Relaxed crystal structures

LiLa2CuO2Se2 (P-4m2), relaxed in r2SCAN:
{"group": "P-4m2", "cell": {"a": 4.076, "c": 8.874}, "sites": [["La", "2g", 0, 0.5, 0.1381], ["Cu", "1c", 0.5, 0.5, 0.5], ["Li", "1d", 0, 0, 0.5], ["O", "1a", 0, 0, 0], ["O", "1b", 0.5, 0.5, 0], ["Se", "2g", 0, 0.5, 0.6653]]}

LiAc2CuO2Se2 (P-4m2), relaxed in r2SCAN:
{"group": "P-4m2", "cell": {"a": 4.186, "c": 9.033}, "sites": [["Ac", "2g", 0, 0.5, 0.1436], ["Cu", "1c", 0.5, 0.5, 0.5], ["Li", "1d", 0, 0, 0.5], ["O", "1a", 0, 0, 0], ["O", "1b", 0.5, 0.5, 0], ["Se", "2g", 0, 0.5, 0.6574]]}

LiSm2CuO2Se2 (P-4m2), relaxed in r2SCAN:
{"group": "P-4m2", "cell": {"a": 3.963, "c": 8.779}, "sites": [["Sm", "2g", 0, 0.5, 0.1322], ["Cu", "1c", 0.5, 0.5, 0.5], ["Li", "1d", 0, 0, 0.5], ["O", "1a", 0, 0, 0], ["O", "1b", 0.5, 0.5, 0], ["Se", "2g", 0, 0.5, 0.6733]]}

Ba2Cu2(SO4)Se2 (C2), relaxed in r2SCAN:
{"group": "C2", "cell": {"a": 22.032, "b": 4.263, "c": 4.274, "beta": 93.39}, "sites": [["Ba", "4c", 0.1135, 0.345, 0.6931], ["Cu", "4c", 0.2502, 0.8395, 0.7246], ["Se", "4c", 0.1878, 0.8354, 0.2158], ["S", "2a", 0, 0.006, 0], ["O", "4c", 0.0381, 0.8173, 0.8002], ["O", "4c", 0.0413, 0.2122, 0.1957]]}

Si2OSe3 (P-4n2), relaxed in r2SCAN:
{"group": "P-4n2", "cell": {"a": 8.312, "c": 8.725}, "sites": [["Si", "8i", 0.0969, 0.1886, 0.14], ["O", "4f", 0.1697, 0.3303, 0.25], ["Se", "4e", 0, 0, 0.3043], ["Se", "8i", 0.3099, 0.1003, -0.001]]}

Si2OSeS2 (P-4n2), relaxed in r2SCAN:
{"group": "P-4n2", "cell": {"a": 8.173, "c": 8.465}, "sites": [["Si", "8i", 0.0977, 0.1858, 0.1362], ["O", "4f", 0.1709, 0.3291, 0.25], ["Se", "4e", 0, 0, 0.3084], ["S", "8i", 0.2975, 0.0916, 0.0002]]}

Si5O4Se6 (I-4), relaxed in r2SCAN:
{"group": "I-4", "cell": {"a": 8.261, "c": 12.291}, "sites": [["Si", "8g", 0.0459, 0.2053, 0.0994], ["Si", "2c", 0, 0.5, 0.25], ["O", "8g", 0.0829, 0.3623, 0.1753], ["Se", "4e", 0, 0, 0.2187], ["Se", "8g", 0.2767, 0.1741, 0.0014]]}

Si5O4Se6 (P42/m), relaxed in r2SCAN:
{"group": "P4_2/m", "cell": {"a": 12.987, "c": 8.871}, "sites": [["Si", "2e", 0, 0, 0.25], ["Si", "4j", 0.0116, 0.3872, 0], ["Si", "4j", 0.0348, 0.1657, 0], ["O", "8k", 0.044, 0.0921, 0.1467], ["Se", "4i", 0, 0.5, 0.1964], ["Se", "4j", 0.1575, 0.2888, 0], ["Se", "4j", 0.8886, 0.2614, 0]]}

Si5O4Se6 (C2221), relaxed in r2SCAN:
{"group": "C222_1", "cell": {"a": 11.899, "b": 12.118, "c": 11.856}, "sites": [["Si", "4b", 0, 0.2152, 0.25], ["Si", "8c", 0.183, 0.0798, 0.1224], ["Si", "8c", 0.3895, 0.8813, 0.0812], ["O", "8c", 0.1063, 0.1389, 0.2183], ["O", "8c", 0.4698, 0.7905, 0.1421], ["Se", "4a", 0.0597, 0, 0], ["Se", "4a", 0.5127, 0, 0], ["Se", "8c", 0.2865, 0.2179, 0.0446], ["Se", "8c", 0.286, 0.9568, 0.223]]}
